Relaxed structures: Cmcm KCuO2(010) on Im-3 IrP3(110)

4 cells of KCuO2(010) on 2 of IrP3(110), with [101] along [1-1-1]; the film is strained by +2.4% and −4.5% in the plane and +0.9% along its normal. The learned potential PET-MAD placed the film on the substrate, for up to three pairs of terminations. DFT then relaxed up to 6 Å on each side of the interface, with the rest of the substrate held and the rest of the film rigid, and the same atoms of each slab alone.

The interface (32 Cu, 32 Ir, 32 K, 64 O and 96 P atoms), relaxed in r2SCAN+rVV10:
256
Lattice="6.9451 0 0 2.315 13.0958 0 0 0 60.48" pbc="T T F"
Ir 3.526 0.059 7.512
Ir 1.211 6.607 7.512
P 2.428 1.898 8.051
P 4.025 3.401 8.125
P 7.058 8.446 8.051
P 8.655 9.949 8.125
P 7.052 4.897 8.444
P 4.737 11.445 8.444
P 4.697 0.246 9.328
P 5.781 2.177 9.321
P 2.382 6.794 9.328
P 3.466 8.725 9.321
Ir 1.155 1.664 10.038
P 5.682 5.834 9.981
Ir 5.785 8.212 10.038
P 3.367 12.382 9.981
P 1.376 3.976 10.117
Ir 3.528 4.891 10.079
P 6.006 10.524 10.117
Ir 8.158 11.438 10.079
P 3.256 1.212 10.935
P 7.886 7.76 10.935
P 4.554 3.036 10.987
P 2.239 9.584 10.987
P 6.994 4.879 11.675
P 4.679 11.427 11.675
P 6.978 1.418 12.104
P 3.316 6.042 12.106
P 4.663 7.966 12.104
P 7.946 12.59 12.106
Ir 3.473 0 12.916
Ir 5.788 3.274 12.916
Ir 1.158 6.548 12.916
Ir 3.473 9.822 12.916
P 1.318 0.499 13.704
P 4.599 5.139 13.704
P 5.948 7.047 13.704
P 2.284 11.686 13.704
P 4.599 1.659 14.136
P 2.284 8.207 14.136
P 6.976 3.523 14.925
P 1.318 5.344 14.925
P 4.661 10.071 14.925
P 5.948 11.892 14.925
P 3.312 2.569 15.713
P 7.942 9.117 15.713
P 5.949 0.705 15.789
Ir 1.157 1.637 15.751
Ir 3.473 4.911 15.751
P 3.634 7.253 15.789
Ir 5.788 8.185 15.751
Ir 8.103 11.459 15.751
P 5.627 4.478 16.577
P 6.914 6.298 16.577
P 3.312 11.025 16.577
P 4.599 12.846 16.577
P 4.661 1.615 17.366
P 2.346 8.163 17.366
P 0.997 2.775 17.798
P 2.346 4.683 17.798
P 5.627 9.323 17.798
P 6.976 11.231 17.798
Ir 3.473 0 18.586
Ir 5.788 3.274 18.586
Ir 1.158 6.548 18.586
Ir 3.473 9.822 18.586
P 2.284 1.865 19.375
P 3.633 3.773 19.375
P 6.914 8.412 19.375
P 8.263 10.321 19.375
P 6.914 4.933 19.807
P 4.599 11.481 19.807
P 4.661 0.249 20.595
P 5.948 2.07 20.595
P 2.346 6.797 20.595
P 3.634 8.618 20.595
Ir 1.157 1.637 21.422
Ir 3.473 4.911 21.422
P 5.627 5.843 21.384
Ir 5.788 8.185 21.422
Ir 8.103 11.459 21.422
P 3.312 12.391 21.384
P 1.318 3.979 21.459
P 5.949 10.527 21.459
P 3.312 1.204 22.248
P 4.599 3.025 22.248
P 7.942 7.751 22.248
P 2.284 9.572 22.248
P 6.976 4.889 23.036
P 4.661 11.437 23.036
P 6.976 1.409 23.468
P 3.312 6.049 23.468
P 4.661 7.957 23.468
P 7.942 12.597 23.468
Ir 8.098 6.545 24.235
Ir 3.464 0 24.254
Ir 5.783 3.262 24.262
Ir 3.472 9.816 24.267
P 1.313 0.499 25.084
P 4.6 5.141 25.06
P 5.948 7.041 25.057
P 2.285 11.695 25.079
P 4.564 1.673 25.492
P 2.267 8.217 25.472
P 1.315 5.283 26.157
P 5.941 11.844 26.203
P 6.96 3.455 26.267
P 4.647 10.009 26.287
P 7.947 9.167 27.045
P 3.272 2.629 27.058
Ir 3.409 4.961 27.082
Ir 5.814 8.175 27.127
Ir 8.055 11.499 27.122
P 5.884 0.779 27.212
Ir 1.141 1.632 27.159
P 3.595 7.301 27.168
P 7.02 6.147 27.809
P 5.573 4.456 27.924
P 4.698 12.692 27.891
P 3.265 10.94 28.032
P 4.556 1.856 28.742
P 2.296 8.291 28.71
P 1.808 5.017 28.945
P 6.567 11.47 28.986
P 0.888 2.972 29.143
P 5.627 9.501 29.073
Ir 5.76 3.413 29.899
Ir 3.584 9.643 29.94
K 6.977 7.597 31.005
K 5.7 0.417 31.074
K 4.829 12.159 31.33
K 2.722 4.064 31.61
O 5.37 3.312 31.898
O 3.93 9.117 31.865
O 7.258 5.206 31.995
O 2.352 6.808 31.987
O 6.485 10.112 32.045
O 3.418 1.446 32.206
O 8.805 11.492 32.284
O 0.881 0.645 32.38
Cu 3.187 7.905 33.131
Cu 6.258 4.349 33.195
Cu 5.235 9.506 33.19
Cu 4.439 2.43 33.327
Cu 1.316 6.061 33.258
Cu 7.572 10.746 33.349
Cu 2.177 1.131 33.498
Cu 2.492 12.581 33.577
O 2.417 6.868 34.436
O 4.102 8.811 34.398
O 5.273 3.544 34.467
O 7.15 5.29 34.468
O 6.398 9.966 34.484
O 3.418 1.735 34.645
O 8.485 11.54 34.709
O 1.084 0.507 34.793
K 4.753 6.099 35.52
K 0.652 2.868 35.691
K 1.864 9.198 35.703
K 5.986 12.427 35.665
K 4.174 2.75 36.875
K 1.28 6.024 36.875
K 5.331 9.298 36.875
K 2.438 12.572 36.875
O 4.633 0.301 37.934
O 6.608 1.932 37.934
O 1.739 3.575 37.934
O 3.715 5.206 37.934
O 5.79 6.849 37.934
O 7.766 8.48 37.934
O 2.897 10.123 37.934
O 4.872 11.754 37.934
Cu 5.623 1.114 39.211
Cu 0.705 2.75 39.158
Cu 2.729 4.388 39.211
Cu 4.756 6.024 39.158
Cu 6.781 7.662 39.211
Cu 1.862 9.298 39.158
Cu 3.887 10.936 39.211
Cu 5.913 12.572 39.158
O 4.59 0.286 40.435
O 6.666 1.929 40.435
O 1.697 3.56 40.435
O 3.773 5.203 40.435
O 5.748 6.834 40.435
O 7.824 8.477 40.435
O 2.854 10.108 40.435
O 4.93 11.751 40.435
K 2.151 1.11 41.497
K 6.202 4.384 41.497
K 3.308 7.657 41.497
K 7.36 10.931 41.497
K 5.621 1.113 42.722
K 2.727 4.387 42.722
K 6.778 7.661 42.722
K 3.885 10.935 42.722
O 1.11 0.295 43.782
O 3.186 1.938 43.781
O 5.161 3.569 43.782
O 7.237 5.212 43.781
O 2.268 6.843 43.782
O 4.344 8.486 43.781
O 6.319 10.117 43.782
O 8.395 11.76 43.781
Cu 2.152 1.113 45.006
Cu 6.203 4.387 45.006
Cu 3.309 7.661 45.006
Cu 7.36 10.935 45.006
Cu 4.176 2.751 45.059
Cu 1.283 6.025 45.059
Cu 5.334 9.299 45.059
Cu 2.44 12.573 45.059
O 1.168 0.292 46.282
O 3.144 1.923 46.283
O 5.22 3.566 46.282
O 7.195 5.197 46.283
O 2.326 6.84 46.282
O 4.301 8.471 46.283
O 6.377 10.114 46.282
O 8.352 11.745 46.283
K 0.704 2.747 47.345
K 4.755 6.021 47.345
K 1.861 9.294 47.345
K 5.913 12.568 47.345
K 4.182 2.745 48.568
K 1.289 6.019 48.568
K 5.34 9.293 48.568
K 2.446 12.567 48.568
O 4.643 0.289 49.618
O 6.603 1.931 49.619
O 1.749 3.563 49.618
O 3.71 5.205 49.619
O 5.8 6.837 49.618
O 7.761 8.479 49.619
O 2.906 10.111 49.618
O 4.867 11.753 49.619
Cu 0.709 2.742 50.833
Cu 4.76 6.016 50.833
Cu 1.866 9.29 50.833
Cu 5.918 12.564 50.833
Cu 5.626 1.107 50.893
Cu 2.732 4.381 50.893
Cu 6.784 7.655 50.893
Cu 3.89 10.929 50.893
O 4.587 0.288 52.109
O 6.68 1.909 52.107
O 1.693 3.562 52.109
O 3.786 5.183 52.107
O 5.744 6.836 52.109
O 7.837 8.457 52.107
O 2.85 10.11 52.109
O 4.944 11.731 52.107
K 2.153 1.098 52.996
K 6.205 4.372 52.996
K 3.311 7.646 52.996
K 7.362 10.92 52.996

The strained slab of Cmcm KCuO2(010) alone (32 Cu, 32 K and 64 O atoms), relaxed in r2SCAN+rVV10:
128
Lattice="6.9451 0 0 2.315 13.0958 0 0 0 35.84" pbc="T T F"
K 5.603 1.129 7.01
K 2.711 4.398 7.015
K 6.761 7.676 7.018
K 3.87 10.957 7.016
O 1.083 0.32 7.916
O 3.183 1.942 7.916
O 5.14 3.586 7.916
O 7.232 5.218 7.915
O 2.249 6.857 7.915
O 4.334 8.499 7.915
O 6.297 10.135 7.916
O 8.387 11.77 7.916
Cu 2.133 1.131 9.128
Cu 6.185 4.404 9.128
Cu 3.291 7.678 9.127
Cu 7.343 10.951 9.128
Cu 4.161 2.765 9.192
Cu 1.267 6.039 9.191
Cu 5.315 9.317 9.192
Cu 2.42 12.593 9.192
O 1.142 0.325 10.403
O 3.124 1.936 10.403
O 5.197 3.595 10.403
O 7.171 5.215 10.403
O 2.307 6.864 10.403
O 4.275 8.492 10.403
O 6.357 10.139 10.403
O 8.33 11.761 10.403
K 0.686 2.769 11.47
K 4.737 6.042 11.469
K 1.845 9.313 11.47
K 5.892 12.587 11.469
K 4.161 2.765 12.69
K 1.267 6.039 12.69
K 5.319 9.313 12.69
K 2.425 12.587 12.69
O 4.62 0.316 13.749
O 6.596 1.947 13.75
O 1.727 3.59 13.749
O 3.702 5.221 13.75
O 5.778 6.864 13.749
O 7.753 8.495 13.75
O 2.884 10.138 13.749
O 4.859 11.769 13.75
Cu 5.611 1.129 15.027
Cu 0.692 2.765 14.974
Cu 2.717 4.403 15.027
Cu 4.743 6.039 14.974
Cu 6.768 7.677 15.027
Cu 1.849 9.313 14.974
Cu 3.874 10.951 15.027
Cu 5.901 12.587 14.974
O 4.578 0.301 16.251
O 6.654 1.944 16.25
O 1.684 3.575 16.251
O 3.76 5.218 16.25
O 5.735 6.849 16.251
O 7.811 8.492 16.25
O 2.841 10.123 16.251
O 4.917 11.766 16.25
K 2.138 1.125 17.313
K 6.189 4.399 17.313
K 3.296 7.673 17.313
K 7.347 10.947 17.313
K 5.608 1.128 18.538
K 2.714 4.402 18.538
K 6.766 7.676 18.538
K 3.872 10.95 18.538
O 1.097 0.31 19.597
O 3.173 1.953 19.597
O 5.149 3.584 19.597
O 7.225 5.227 19.597
O 2.255 6.858 19.597
O 4.331 8.501 19.597
O 6.306 10.132 19.597
O 8.382 11.775 19.597
Cu 2.139 1.128 20.821
Cu 6.19 4.402 20.821
Cu 3.296 7.676 20.821
Cu 7.348 10.95 20.821
Cu 4.164 2.766 20.874
Cu 1.27 6.04 20.874
Cu 5.321 9.314 20.874
Cu 2.427 12.588 20.874
O 1.155 0.307 22.098
O 3.131 1.938 22.099
O 5.207 3.582 22.098
O 7.182 5.212 22.099
O 2.313 6.855 22.098
O 4.288 8.486 22.099
O 6.364 10.129 22.098
O 8.34 11.76 22.099
K 0.691 2.762 23.16
K 4.742 6.036 23.16
K 1.849 9.31 23.16
K 5.9 12.584 23.16
K 4.17 2.76 24.384
K 1.276 6.034 24.384
K 5.327 9.308 24.384
K 2.433 12.582 24.384
O 4.63 0.304 25.433
O 6.591 1.946 25.434
O 1.736 3.578 25.433
O 3.697 5.22 25.434
O 5.787 6.852 25.433
O 7.748 8.494 25.434
O 2.894 10.126 25.433
O 4.854 11.768 25.434
Cu 0.696 2.757 26.649
Cu 4.747 6.031 26.649
Cu 1.854 9.305 26.649
Cu 5.905 12.579 26.649
Cu 5.614 1.122 26.709
Cu 2.72 4.396 26.709
Cu 6.771 7.67 26.709
Cu 3.877 10.944 26.709
O 4.574 0.304 27.924
O 6.667 1.924 27.922
O 1.68 3.578 27.924
O 3.773 5.198 27.922
O 5.732 6.851 27.924
O 7.825 8.472 27.922
O 2.838 10.126 27.924
O 4.931 11.746 27.922
K 2.141 1.113 28.811
K 6.192 4.387 28.811
K 3.298 7.661 28.811
K 7.349 10.935 28.811
